Relaxed surfaces of TaZn7Pd17Al7 (F-43m)

Miller indices refer to the conventional cell with roughly a = 12.2 Å. A slab's termination, or an adsorbate's site, needn't be the most stable one. Unless it was free, the lattice is the bulk crystal's, which may come from another functional.

A (110) slab (14 Al, 34 Pd, 2 Ta and 14 Zn atoms), relaxed in r2SCAN with the first 32 atoms held:
64
Lattice="8.6574 0 0 0 12.2434 0 0 0 21.4881" pbc="T T F"
Zn 2.16 3.031 6.206
Zn 6.498 3.031 6.206
Al 2.154 0.034 6.298
Al 6.504 0.034 6.298
Al 2.134 6.081 6.268
Al 6.524 6.081 6.268
Pd 0 7.483 6.29
Pd 4.329 7.619 6.344
Zn 2.039 9.211 6.337
Zn 6.619 9.211 6.337
Pd 0 10.862 6.33
Pd 0 1.534 6.43
Pd 4.329 1.517 6.407
Pd 0 4.576 6.421
Pd 4.329 4.603 6.371
Pd 4.329 10.741 6.402
Zn 4.329 0 8.459
Pd 2.119 1.563 8.459
Pd 6.539 1.563 8.459
Al 4.329 3.02 8.459
Al 0 3.061 8.459
Pd 2.132 4.568 8.459
Pd 6.525 4.568 8.459
Ta 4.329 6.122 8.459
Zn 0 6.208 8.459
Pd 2.221 7.612 8.459
Pd 6.436 7.612 8.459
Pd 0 9.183 8.459
Al 4.329 9.223 8.459
Pd 2.259 10.78 8.459
Pd 6.398 10.78 8.459
Zn 0 12.157 8.459
Pd 4.329 1.528 10.541
Pd 0 4.558 10.53
Zn 2.059 9.179 10.513
Zn 6.599 9.179 10.513
Al 2.195 0.01 10.59
Al 6.462 0.01 10.59
Pd 0 1.517 10.564
Pd 4.329 4.585 10.566
Al 2.155 6.113 10.644
Al 6.502 6.113 10.644
Pd 4.329 7.69 10.628
Pd 4.329 10.681 10.6
Pd 0 10.816 10.642
Zn 2.196 3.06 10.651
Zn 6.461 3.06 10.651
Pd 0 7.542 10.675
Pd 2.194 10.662 12.622
Pd 6.463 10.662 12.622
Pd 2.104 1.469 12.662
Pd 6.553 1.469 12.662
Al 0 3.056 12.737
Pd 2.054 4.656 12.652
Pd 6.604 4.656 12.652
Pd 2.204 7.705 12.651
Pd 6.454 7.705 12.651
Zn 4.329 0.084 12.849
Al 0 9.173 12.766
Al 4.329 9.195 12.833
Ta 0 12.22 12.797
Pd 4.329 3.078 12.888
Zn 4.329 5.982 12.867
Zn 0 6.161 12.87

A (110) slab (14 Al, 34 Pd, 2 Ta and 14 Zn atoms), relaxed in r2SCAN with the first 32 atoms held:
64
Lattice="8.6574 0 0 0 12.2434 0 0 0 21.4881" pbc="T T F"
Zn 4.329 0.088 6.106
Pd 4.329 3.069 6.131
Zn 4.329 5.991 6.098
Zn 0 6.162 6.094
Al 4.329 9.18 6.118
Al 0 3.06 6.226
Al 0 9.171 6.166
Ta 0 12.214 6.188
Pd 2.104 1.456 6.318
Pd 6.554 1.456 6.318
Pd 2.06 4.669 6.319
Pd 6.598 4.669 6.319
Pd 2.203 7.701 6.301
Pd 6.454 7.701 6.301
Pd 2.195 10.666 6.328
Pd 6.462 10.666 6.328
Zn 2.226 3.061 8.303
Zn 6.432 3.061 8.303
Al 2.136 6.122 8.336
Al 6.522 6.122 8.336
Pd 0 7.585 8.269
Pd 4.329 7.675 8.332
Pd 4.329 10.681 8.319
Pd 0 10.753 8.307
Al 2.193 0 8.393
Al 6.464 0 8.393
Pd 0 1.553 8.397
Pd 0 4.559 8.41
Pd 4.329 4.632 8.421
Zn 2.103 9.183 8.426
Zn 6.554 9.183 8.426
Pd 4.329 1.463 8.459
Zn 4.329 0.021 10.511
Pd 2.143 1.555 10.464
Pd 6.514 1.555 10.464
Al 4.329 3.03 10.547
Pd 2.142 4.557 10.455
Pd 6.515 4.557 10.455
Zn 0 6.179 10.489
Pd 2.214 7.607 10.481
Pd 6.443 7.607 10.481
Pd 0 9.185 10.545
Al 4.329 9.204 10.523
Pd 2.244 10.78 10.48
Pd 6.414 10.78 10.48
Zn 0 12.183 10.489
Al 0 3.032 10.559
Ta 4.329 6.112 10.587
Pd 0 1.522 12.55
Pd 0 4.569 12.546
Pd 4.329 10.736 12.548
Pd 4.329 1.512 12.575
Pd 4.329 4.589 12.643
Zn 2.032 9.212 12.612
Zn 6.625 9.212 12.612
Pd 0 10.882 12.632
Al 2.159 0.031 12.657
Al 6.499 0.031 12.657
Zn 2.156 3.023 12.749
Zn 6.501 3.023 12.749
Al 2.122 6.068 12.696
Al 6.535 6.068 12.696
Pd 0 7.462 12.667
Pd 4.329 7.632 12.652

A (110) slab with H added as an adsorbate (14 Al, 1 H, 34 Pd, 2 Ta and 14 Zn atoms), relaxed in r2SCAN with the first 32 atoms held:
65
Lattice="8.6574 0 0 0 12.2434 0 0 0 21.4881" pbc="T T F"
Zn 2.16 3.031 6.206
Zn 6.498 3.031 6.206
Al 2.154 0.034 6.298
Al 6.504 0.034 6.298
Al 2.134 6.081 6.268
Al 6.524 6.081 6.268
Pd 0 7.483 6.29
Pd 4.329 7.619 6.344
Zn 2.039 9.211 6.337
Zn 6.619 9.211 6.337
Pd 0 10.862 6.33
Pd 0 1.534 6.43
Pd 4.329 1.517 6.407
Pd 0 4.576 6.421
Pd 4.329 4.603 6.371
Pd 4.329 10.741 6.402
Zn 4.329 0 8.459
Pd 2.119 1.563 8.459
Pd 6.539 1.563 8.459
Al 4.329 3.02 8.459
Al 0 3.061 8.459
Pd 2.132 4.568 8.459
Pd 6.525 4.568 8.459
Ta 4.329 6.122 8.459
Zn 0 6.208 8.459
Pd 2.221 7.612 8.459
Pd 6.436 7.612 8.459
Pd 0 9.183 8.459
Al 4.329 9.223 8.459
Pd 2.259 10.78 8.459
Pd 6.398 10.78 8.459
Zn 0 12.157 8.459
Pd 0 1.538 10.535
Pd 4.329 1.52 10.537
Pd 0 4.58 10.523
Zn 2.06 9.184 10.509
Zn 6.598 9.184 10.509
Al 2.164 0.003 10.592
Al 6.493 0.003 10.592
Zn 2.196 3.063 10.644
Zn 6.462 3.063 10.644
Pd 4.329 4.583 10.566
Al 2.158 6.121 10.645
Al 6.499 6.121 10.645
Pd 4.329 7.698 10.621
Pd 4.329 10.687 10.601
Pd 0 7.546 10.666
Pd 0 10.812 10.662
Pd 2.087 1.458 12.637
Pd 6.57 1.458 12.637
Pd 2.061 4.655 12.645
Pd 6.596 4.655 12.645
Pd 2.205 7.713 12.646
Pd 6.453 7.713 12.646
Pd 2.185 10.663 12.611
Pd 6.473 10.663 12.611
Al 0 3.061 12.683
Al 0 9.167 12.745
Zn 4.329 0.082 12.828
Al 4.329 9.206 12.835
Pd 4.329 3.051 12.879
Zn 4.329 6.002 12.852
Zn 0 6.164 12.864
Ta 0 12.216 13.029
H 0 12.056 14.788

A (110) slab with H added as an adsorbate (14 Al, 1 H, 34 Pd, 2 Ta and 14 Zn atoms), relaxed in r2SCAN with the first 32 atoms held:
65
Lattice="8.6574 0 0 0 12.2434 0 0 0 21.4881" pbc="T T F"
Zn 2.16 3.031 6.206
Zn 6.498 3.031 6.206
Al 2.154 0.034 6.298
Al 6.504 0.034 6.298
Al 2.134 6.081 6.268
Al 6.524 6.081 6.268
Pd 0 7.483 6.29
Pd 4.329 7.619 6.344
Zn 2.039 9.211 6.337
Zn 6.619 9.211 6.337
Pd 0 10.862 6.33
Pd 0 1.534 6.43
Pd 4.329 1.517 6.407
Pd 0 4.576 6.421
Pd 4.329 4.603 6.371
Pd 4.329 10.741 6.402
Zn 4.329 0 8.459
Pd 2.119 1.563 8.459
Pd 6.539 1.563 8.459
Al 4.329 3.02 8.459
Al 0 3.061 8.459
Pd 2.132 4.568 8.459
Pd 6.525 4.568 8.459
Ta 4.329 6.122 8.459
Zn 0 6.208 8.459
Pd 2.221 7.612 8.459
Pd 6.436 7.612 8.459
Pd 0 9.183 8.459
Al 4.329 9.223 8.459
Pd 2.259 10.78 8.459
Pd 6.398 10.78 8.459
Zn 0 12.157 8.459
Pd 4.318 1.527 10.532
Pd 8.654 4.57 10.525
Zn 2.049 9.184 10.513
Zn 6.572 9.18 10.513
Al 2.182 0.014 10.606
Al 6.446 0.003 10.582
Pd 0 1.512 10.569
Zn 2.179 3.059 10.62
Pd 4.323 4.59 10.573
Al 6.498 6.127 10.637
Pd 4.308 7.68 10.629
Pd 4.309 10.675 10.599
Pd 8.636 10.806 10.637
Zn 6.448 3.061 10.662
Al 2.142 6.099 10.67
Pd 8.642 7.563 10.67
Pd 6.562 4.684 12.639
Pd 2.173 7.712 12.649
Pd 6.423 7.716 12.649
Pd 2.163 10.676 12.63
Pd 6.419 10.665 12.623
Pd 6.496 1.439 12.65
Pd 2.033 1.516 12.691
Al 8.54 3.053 12.705
Pd 1.955 4.568 12.689
Zn 4.264 0.08 12.838
Al 4.291 9.182 12.836
Al 8.619 9.163 12.772
Ta 8.619 12.197 12.791
Pd 4.314 3.105 12.942
Zn 4.262 5.974 12.859
Zn 8.629 6.176 12.853
H 2.716 3.007 13.63

A (110) slab with H added as an adsorbate (14 Al, 1 H, 34 Pd, 2 Ta and 14 Zn atoms), relaxed in r2SCAN with the first 32 atoms held:
65
Lattice="8.6574 0 0 0 12.2434 0 0 0 21.4881" pbc="T T F"
Zn 2.16 3.031 6.206
Zn 6.498 3.031 6.206
Al 2.154 0.034 6.298
Al 6.504 0.034 6.298
Al 2.134 6.081 6.268
Al 6.524 6.081 6.268
Pd 0 7.483 6.29
Pd 4.329 7.619 6.344
Zn 2.039 9.211 6.337
Zn 6.619 9.211 6.337
Pd 0 10.862 6.33
Pd 0 1.534 6.43
Pd 4.329 1.517 6.407
Pd 0 4.576 6.421
Pd 4.329 4.603 6.371
Pd 4.329 10.741 6.402
Zn 4.329 0 8.459
Pd 2.119 1.563 8.459
Pd 6.539 1.563 8.459
Al 4.329 3.02 8.459
Al 0 3.061 8.459
Pd 2.132 4.568 8.459
Pd 6.525 4.568 8.459
Ta 4.329 6.122 8.459
Zn 0 6.208 8.459
Pd 2.221 7.612 8.459
Pd 6.436 7.612 8.459
Pd 0 9.183 8.459
Al 4.329 9.223 8.459
Pd 2.259 10.78 8.459
Pd 6.398 10.78 8.459
Zn 0 12.157 8.459
Pd 4.317 1.524 10.544
Pd 8.631 4.564 10.526
Zn 2.041 9.176 10.503
Zn 6.562 9.19 10.536
Al 2.174 0.016 10.588
Al 6.446 0.005 10.572
Pd 8.627 1.507 10.567
Zn 2.175 3.075 10.638
Pd 4.319 4.593 10.559
Al 2.128 6.109 10.638
Al 6.488 6.115 10.649
Pd 4.304 7.676 10.624
Pd 4.321 10.685 10.617
Pd 8.624 10.81 10.644
Zn 6.441 3.056 10.678
Pd 8.629 7.55 10.664
Pd 2.17 7.703 12.642
Pd 2.161 10.649 12.611
Pd 6.472 1.441 12.678
Pd 2.07 1.524 12.66
Al 8.604 3.06 12.724
Pd 2.003 4.658 12.654
Pd 6.58 4.672 12.664
Pd 6.43 7.715 12.656
Pd 6.392 10.689 12.665
Zn 4.21 0.088 12.787
Al 4.297 9.156 12.822
Al 8.622 9.167 12.752
Ta 0.014 12.226 12.784
Pd 4.292 3.124 12.871
Zn 4.287 5.988 12.862
Zn 8.627 6.179 12.866
H 6.924 12.181 13.764

A (110) slab with N added as an adsorbate (14 Al, 1 N, 34 Pd, 2 Ta and 14 Zn atoms), relaxed in r2SCAN with the first 32 atoms held:
65
Lattice="8.6574 0 0 0 12.2434 0 0 0 21.4881" pbc="T T F"
Zn 2.16 3.031 6.206
Zn 6.498 3.031 6.206
Al 2.154 0.034 6.298
Al 6.504 0.034 6.298
Al 2.134 6.081 6.268
Al 6.524 6.081 6.268
Pd 0 7.483 6.29
Pd 4.329 7.619 6.344
Zn 2.039 9.211 6.337
Zn 6.619 9.211 6.337
Pd 0 10.862 6.33
Pd 0 1.534 6.43
Pd 4.329 1.517 6.407
Pd 0 4.576 6.421
Pd 4.329 4.603 6.371
Pd 4.329 10.741 6.402
Zn 4.329 0 8.459
Pd 2.119 1.563 8.459
Pd 6.539 1.563 8.459
Al 4.329 3.02 8.459
Al 0 3.061 8.459
Pd 2.132 4.568 8.459
Pd 6.525 4.568 8.459
Ta 4.329 6.122 8.459
Zn 0 6.208 8.459
Pd 2.221 7.612 8.459
Pd 6.436 7.612 8.459
Pd 0 9.183 8.459
Al 4.329 9.223 8.459
Pd 2.259 10.78 8.459
Pd 6.398 10.78 8.459
Zn 0 12.157 8.459
Pd 0.025 1.542 10.522
Pd 4.336 1.524 10.532
Pd 0.02 4.583 10.529
Zn 2.089 9.205 10.549
Zn 6.619 9.172 10.52
Al 6.498 0.029 10.599
Zn 2.213 3.065 10.618
Pd 4.352 4.587 10.561
Al 2.168 6.098 10.625
Al 6.543 6.108 10.618
Pd 4.363 7.663 10.612
Pd 4.33 10.682 10.585
Pd 8.653 10.824 10.638
Al 2.193 12.217 10.619
Zn 6.475 3.048 10.655
Pd 0.057 7.588 10.709
Pd 2.145 1.497 12.62
Pd 2.113 4.624 12.637
Pd 6.66 4.65 12.641
Pd 2.268 7.639 12.625
Pd 6.39 10.683 12.586
Pd 6.623 1.467 12.678
Al 0.048 3.059 12.693
Pd 6.525 7.659 12.65
Pd 2.48 10.636 12.691
Zn 4.396 0.163 12.832
Al 4.435 9.083 12.804
Pd 4.393 3.08 12.878
Zn 4.391 5.97 12.871
Zn 0.068 6.144 12.891
Al 8.654 9.132 12.878
Ta 0.098 12.134 12.922
N 0.562 10.609 13.856

A (110) slab with N added as an adsorbate (14 Al, 1 N, 34 Pd, 2 Ta and 14 Zn atoms), relaxed in r2SCAN with the first 32 atoms held:
65
Lattice="8.6574 0 0 0 12.2434 0 0 0 21.4881" pbc="T T F"
Zn 2.16 3.031 6.206
Zn 6.498 3.031 6.206
Al 2.154 0.034 6.298
Al 6.504 0.034 6.298
Al 2.134 6.081 6.268
Al 6.524 6.081 6.268
Pd 0 7.483 6.29
Pd 4.329 7.619 6.344
Zn 2.039 9.211 6.337
Zn 6.619 9.211 6.337
Pd 0 10.862 6.33
Pd 0 1.534 6.43
Pd 4.329 1.517 6.407
Pd 0 4.576 6.421
Pd 4.329 4.603 6.371
Pd 4.329 10.741 6.402
Zn 4.329 0 8.459
Pd 2.119 1.563 8.459
Pd 6.539 1.563 8.459
Al 4.329 3.02 8.459
Al 0 3.061 8.459
Pd 2.132 4.568 8.459
Pd 6.525 4.568 8.459
Ta 4.329 6.122 8.459
Zn 0 6.208 8.459
Pd 2.221 7.612 8.459
Pd 6.436 7.612 8.459
Pd 0 9.183 8.459
Al 4.329 9.223 8.459
Pd 2.259 10.78 8.459
Pd 6.398 10.78 8.459
Zn 0 12.157 8.459
Pd 4.329 1.52 10.547
Pd 0 1.552 10.511
Pd 0 4.584 10.528
Zn 2.06 9.189 10.54
Zn 6.598 9.189 10.54
Zn 2.198 3.058 10.632
Zn 6.459 3.058 10.632
Pd 4.329 4.584 10.556
Al 2.142 6.101 10.617
Al 6.516 6.101 10.617
Pd 4.329 7.663 10.61
Pd 4.329 10.682 10.607
Pd 0 10.842 10.625
Al 2.182 12.238 10.618
Al 6.476 12.238 10.618
Pd 0 7.579 10.7
Pd 2.115 1.49 12.647
Pd 6.542 1.49 12.647
Pd 2.051 4.637 12.635
Pd 6.606 4.637 12.635
Pd 2.209 7.639 12.633
Pd 6.448 7.639 12.633
Al 0 3.068 12.692
Pd 2.321 10.64 12.66
Pd 6.337 10.64 12.66
Zn 4.329 0.118 12.837
Al 4.329 9.109 12.794
Pd 4.329 3.109 12.89
Zn 4.329 5.961 12.871
Zn 0 6.14 12.894
Al 0 9.079 12.867
Ta 0 12.206 12.883
N 0 10.64 13.855
